Relaxed surfaces of MnAlO4H (Pm)

Miller indices refer to the conventional cell with roughly a = 4.5 Å, b = 2.9 Å, c = 4.3 Å, beta = 94.0°. A slab's termination, or an adsorbate's site, needn't be the most stable one. Unless it was free, the lattice is the bulk crystal's, which may come from another functional.

A (10-1) slab (16 Al, 16 H, 16 Mn and 64 O atoms, net moment 2 μB), relaxed in r2SCAN+rVV10 with the first 44 atoms held:
112
Lattice="6.1928 0 0 0 11.3365 0 0 0 26.9142" pbc="T T F"
O 4.478 1.417 11.386
O 4.476 4.251 11.384
O 4.478 7.085 11.386
O 4.476 9.919 11.384
Al 2.58 1.417 11.489
Al 2.58 4.251 11.488
Al 2.58 7.085 11.489
Al 2.58 9.919 11.488
Mn 5.679 2.836 11.627
Mn 5.679 5.666 11.627
Mn 5.679 8.505 11.627
Mn 5.679 11.334 11.627
O 0.714 1.417 11.766
O 0.715 4.251 11.763
O 0.714 7.085 11.766
O 0.715 9.919 11.763
O 2.765 0 12.812
O 2.765 2.834 12.812
O 2.765 5.668 12.812
O 2.765 8.502 12.812
H 3.75 0.002 13.029
H 3.75 2.832 13.029
H 3.75 5.67 13.029
H 3.75 8.501 13.029
O 5.281 0.001 13.457
O 5.281 2.833 13.457
O 5.281 5.669 13.457
O 5.281 8.501 13.457
O 1.123 1.417 14.544
O 1.121 4.251 14.543
O 1.123 7.085 14.544
O 1.121 9.919 14.543
Al 5.417 1.417 14.648
Al 5.418 4.251 14.646
Al 5.417 7.085 14.648
Al 5.418 9.919 14.646
Mn 2.324 2.836 14.786
Mn 2.324 5.666 14.786
Mn 2.324 8.505 14.786
Mn 2.324 11.334 14.786
O 3.551 1.417 14.924
O 3.553 4.251 14.921
O 3.551 7.085 14.924
O 3.553 9.919 14.921
O 5.894 0.051 7.175
O 5.894 8.452 7.179
O 1.467 4.252 7.943
O 1.575 1.459 7.998
O 4.214 4.252 8.018
O 1.575 7.044 8.001
O 1.627 9.919 7.996
Mn 2.845 2.849 8.093
Mn 2.844 5.653 8.094
Mn 2.859 0.003 8.151
O 4.119 1.47 8.158
O 4.118 7.033 8.159
Mn 2.859 8.5 8.151
O 4.082 9.919 8.217
Al 5.949 9.921 8.369
Al 5.936 1.279 8.545
Al 5.935 7.223 8.547
Al 5.925 4.251 8.676
O 6.051 2.775 9.611
O 6.051 5.727 9.612
O 6.082 8.555 9.721
O 6.084 11.282 9.716
H 1.444 2.805 10.009
H 1.444 5.697 10.009
H 1.399 8.526 10.048
H 1.398 11.312 10.045
O 2.392 0.005 10.298
O 2.411 2.843 10.277
O 2.411 5.66 10.278
O 2.392 8.497 10.301
O 5.602 0.001 15.906
O 5.618 2.805 15.979
O 5.606 5.692 15.962
O 5.569 8.497 15.956
H 0.444 2.802 16.205
H 0.412 5.7 16.196
H 0.373 11.335 16.182
H 0.863 8.498 16.41
O 1.884 2.818 16.598
O 1.906 5.7 16.614
O 1.853 8.499 16.649
O 1.939 11.332 16.65
O 3.933 4.255 17.594
Mn 5.151 8.497 17.712
Al 2.061 4.247 17.822
Al 2.043 1.435 17.893
O 3.924 1.48 17.909
Mn 5.145 2.873 17.859
Mn 5.132 5.618 17.896
O 3.933 7.088 17.877
O 3.915 9.859 17.882
Mn 5.102 0.007 17.961
O 0.177 4.26 17.953
Al 2.041 7.05 17.96
Al 2.038 9.952 17.958
O 0.127 7.081 18.13
O 0.131 9.879 18.148
O 0.131 1.461 18.198
O 2.091 2.882 19.089
O 2.099 5.617 19.099
O 2.143 0.026 19.156
O 2.08 8.491 19.152
H 2.819 2.864 19.713
H 2.842 8.516 19.733
H 1.444 0.06 19.813
O 4.866 5.015 19.783
H 2.717 5.58 19.829
O 4.865 3.722 19.851

A (10-1) slab (16 Al, 16 H, 16 Mn and 64 O atoms), relaxed in r2SCAN+rVV10 with the first 44 atoms held:
112
Lattice="6.1928 0 0 0 11.3365 0 0 0 26.4862" pbc="T T F"
O 1.123 1.417 11.386
O 1.121 4.251 11.384
O 1.123 7.085 11.386
O 1.121 9.919 11.384
Al 5.417 1.417 11.489
Al 5.418 4.251 11.488
Al 5.417 7.085 11.489
Al 5.418 9.919 11.488
Mn 2.324 2.836 11.627
Mn 2.324 5.666 11.627
Mn 2.324 8.505 11.627
Mn 2.324 11.334 11.627
O 3.551 1.417 11.766
O 3.553 4.251 11.763
O 3.551 7.085 11.766
O 3.553 9.919 11.763
O 5.602 0 12.812
O 5.602 2.834 12.812
O 5.602 5.668 12.812
O 5.602 8.502 12.812
H 0.395 0.002 13.029
H 0.395 2.832 13.029
H 0.395 5.67 13.029
H 0.395 8.501 13.029
O 1.926 0.001 13.457
O 1.926 2.833 13.457
O 1.926 5.669 13.457
O 1.926 8.501 13.457
O 3.96 1.417 14.544
O 3.958 4.251 14.543
O 3.96 7.085 14.544
O 3.958 9.919 14.543
Al 2.062 1.417 14.648
Al 2.062 4.251 14.646
Al 2.062 7.085 14.648
Al 2.062 9.919 14.646
Mn 5.161 2.836 14.786
Mn 5.161 5.666 14.786
Mn 5.161 8.505 14.786
Mn 5.161 11.334 14.786
O 0.196 1.417 14.924
O 0.197 4.251 14.921
O 0.196 7.085 14.924
O 0.197 9.919 14.921
O 2.445 0.004 7.145
O 2.445 2.83 7.145
O 2.445 5.673 7.145
O 2.445 8.498 7.145
O 4.475 1.417 8.141
O 4.474 4.251 8.137
O 4.475 7.085 8.141
O 4.474 9.919 8.137
Al 2.543 1.417 8.233
Al 2.539 4.251 8.225
Al 2.544 7.085 8.233
Al 2.539 9.92 8.225
O 0.669 1.417 8.445
O 0.669 7.085 8.445
Mn 5.656 2.837 8.495
O 0.667 4.251 8.457
Mn 5.656 5.665 8.495
Mn 5.656 8.505 8.495
O 0.667 9.919 8.457
Mn 5.656 11.334 8.495
O 2.716 0 9.666
O 2.716 2.834 9.666
O 2.716 5.668 9.666
O 2.716 8.502 9.666
H 3.688 0 9.849
H 3.688 2.834 9.849
H 3.688 5.668 9.849
H 3.688 8.502 9.849
O 5.294 0.001 10.288
O 5.294 2.833 10.288
O 5.294 5.67 10.288
O 5.294 8.501 10.288
O 2.263 2.836 15.935
O 2.263 5.667 15.935
O 2.263 8.504 15.935
O 2.263 11.335 15.935
H 3.267 0 16.194
H 3.267 2.834 16.194
H 3.267 5.668 16.194
H 3.267 8.502 16.194
O 4.724 0.005 16.624
O 4.724 2.829 16.624
O 4.724 5.673 16.624
O 4.724 8.498 16.624
Mn 1.744 -0.001 17.848
Mn 1.744 2.835 17.848
Mn 1.744 5.667 17.848
Mn 1.744 8.503 17.848
Al 4.828 1.417 17.91
O 0.529 4.251 17.915
Al 4.832 4.251 17.907
Al 4.828 7.085 17.91
O 0.529 9.919 17.915
Al 4.832 9.919 17.907
O 0.535 1.417 17.998
O 0.535 7.085 17.998
O 2.932 1.417 18.149
O 2.935 4.251 18.121
O 2.932 7.085 18.149
O 2.935 9.919 18.121
O 4.854 2.836 19.137
O 4.854 5.666 19.137
O 4.854 8.504 19.137
O 4.854 11.335 19.137
H 5.594 0.002 19.743
H 5.594 2.832 19.743
H 5.594 5.67 19.743
H 5.594 8.501 19.743

A (100) slab (12 Al, 12 H, 12 Mn and 48 O atoms), relaxed in r2SCAN+rVV10 with the first 28 atoms held:
84
Lattice="7.0821 0 0 1.9912 6.7964 0 0 0 27.2772" pbc="T T F"
O 6.338 0.993 11.747
O 1.524 2.693 11.747
O 3.792 4.392 11.747
O 6.061 6.091 11.747
H 6.829 0.336 12.335
H 2.017 2.037 12.335
H 4.283 3.734 12.335
H 6.554 5.435 12.335
Al 4.54 1.03 12.493
Al 6.808 2.73 12.495
Al 1.995 4.428 12.493
Al 4.262 6.128 12.495
O 2.821 0.963 13.188
O 5.088 2.661 13.188
O 7.358 4.361 13.188
O 2.543 6.059 13.188
O 5.254 0.076 13.975
O 7.521 1.778 13.974
O 2.709 3.475 13.975
O 4.976 5.176 13.974
Mn 6.979 0.141 14.707
Mn 2.162 1.837 14.707
Mn 4.434 3.539 14.707
Mn 6.699 5.236 14.707
O 1.582 0.251 15.53
O 3.851 1.949 15.527
O 6.119 3.65 15.53
O 8.388 5.348 15.527
H 6.661 0.567 6.685
H 1.852 2.257 6.707
H 4.118 3.955 6.707
H 6.38 5.661 6.685
O 6.108 1.302 6.964
O 1.296 2.997 6.969
O 3.564 4.696 6.969
O 5.829 6.398 6.964
Al 4.602 0.948 8.07
Al 6.869 2.648 8.073
Al 2.056 4.346 8.075
Al 4.324 6.046 8.073
O 2.828 0.953 8.527
O 5.095 2.651 8.527
O 7.365 4.351 8.531
O 2.55 6.049 8.531
O 5.304 0.011 9.392
O 7.572 1.709 9.394
O 2.759 3.408 9.394
O 5.028 5.108 9.394
Mn 7.029 0.07 10.102
Mn 2.215 1.768 10.102
Mn 4.485 3.469 10.102
Mn 6.752 5.168 10.102
O 1.648 0.163 10.886
O 3.92 1.858 10.885
O 6.185 3.562 10.886
O 8.456 5.257 10.887
O 6.277 1.077 16.332
O 1.462 2.775 16.331
O 3.731 4.475 16.331
O 5.998 6.173 16.332
H 6.762 0.423 16.936
H 1.952 2.125 16.936
H 4.217 3.821 16.936
H 6.489 5.523 16.936
Al 4.487 1.101 17.118
Al 6.755 2.8 17.124
Al 1.941 4.499 17.118
Al 4.21 6.198 17.124
O 2.746 1.063 17.764
O 5.013 2.761 17.764
O 7.283 4.461 17.764
O 2.468 6.159 17.764
O 5.162 0.2 18.572
O 7.428 1.902 18.583
O 2.616 3.598 18.572
O 4.882 5.3 18.583
Mn 6.945 0.186 19.286
Mn 2.129 1.883 19.286
Mn 4.399 3.584 19.286
Mn 6.666 5.281 19.286
O 1.415 0.475 20.153
O 3.682 2.175 20.16
O 5.951 3.873 20.153
O 8.219 5.573 20.16

A (001) slab (12 Al, 12 H, 12 Mn and 48 O atoms, net moment 1.2 μB), relaxed in r2SCAN+rVV10 with the first 40 atoms held:
84
Lattice="7.3051 0 0 1.4912 7.1513 0 0 0 27.7143" pbc="T T F"
O 6.393 1.122 11.251
O 1.287 2.91 11.251
O 3.486 4.697 11.251
O 5.685 6.485 11.251
O 1.691 0.166 11.385
O 3.89 1.954 11.387
O 6.089 3.742 11.385
O 8.288 5.53 11.387
H 6.033 1.562 12.085
H 0.93 3.352 12.085
H 3.126 5.138 12.085
H 5.328 6.927 12.085
Mn 2.341 1.609 12.386
Mn 4.544 3.4 12.386
Mn 6.74 5.185 12.386
Mn 1.637 6.976 12.386
O 0.738 1.339 13.327
O 2.939 3.124 13.328
O 5.136 4.914 13.327
O 7.337 6.7 13.328
O 3.318 0.413 13.446
O 5.516 2.2 13.446
O 7.716 3.989 13.446
O 2.609 5.776 13.446
Al 4.869 0.75 14.406
Al 7.067 2.539 14.405
Al 1.962 4.326 14.406
Al 4.16 6.114 14.405
O 6.455 1.045 15.496
O 1.35 2.833 15.496
O 3.549 4.621 15.496
O 5.748 6.409 15.496
O 1.754 0.089 15.629
O 3.952 1.878 15.632
O 6.152 3.665 15.629
O 8.351 5.453 15.632
H 6.096 1.485 16.33
H 0.992 3.275 16.33
H 3.189 5.061 16.33
H 5.39 6.851 16.33
O 1.553 0.337 7.164
O 3.718 2.166 7.16
O 5.951 3.912 7.164
O 8.116 5.741 7.16
Mn 2.337 1.604 8.174
Mn 4.55 3.403 8.174
Mn 6.735 5.179 8.174
Mn 1.643 6.978 8.174
O 0.634 1.467 9.006
O 2.839 3.247 9.033
O 5.032 5.043 9.006
O 7.237 6.823 9.033
O 3.23 0.522 9.261
O 5.427 2.308 9.261
O 7.628 4.097 9.262
O 2.52 5.884 9.262
Al 4.822 0.808 10.124
Al 7.017 2.601 10.122
Al 1.915 4.384 10.124
Al 4.11 6.177 10.122
Mn 2.404 1.523 16.604
Mn 4.616 3.321 16.604
Mn 6.814 5.106 16.627
Mn 1.699 6.886 16.627
O 0.841 1.217 17.641
O 3.048 2.99 17.637
O 5.234 4.789 17.641
O 7.423 6.594 17.681
O 3.34 0.368 17.766
O 5.555 2.169 17.766
O 7.785 3.918 17.841
O 2.664 5.694 17.841
Al 4.97 0.626 18.561
Al 7.204 2.387 18.584
Al 2.112 4.142 18.609
Al 4.281 5.95 18.584
O 6.239 1.312 19.814
O 1.217 2.989 19.848
O 3.423 4.783 19.848
O 5.531 6.675 19.814
H 6.693 0.743 20.439
H 1.693 2.397 20.433
H 3.905 4.195 20.433
H 5.995 6.115 20.439
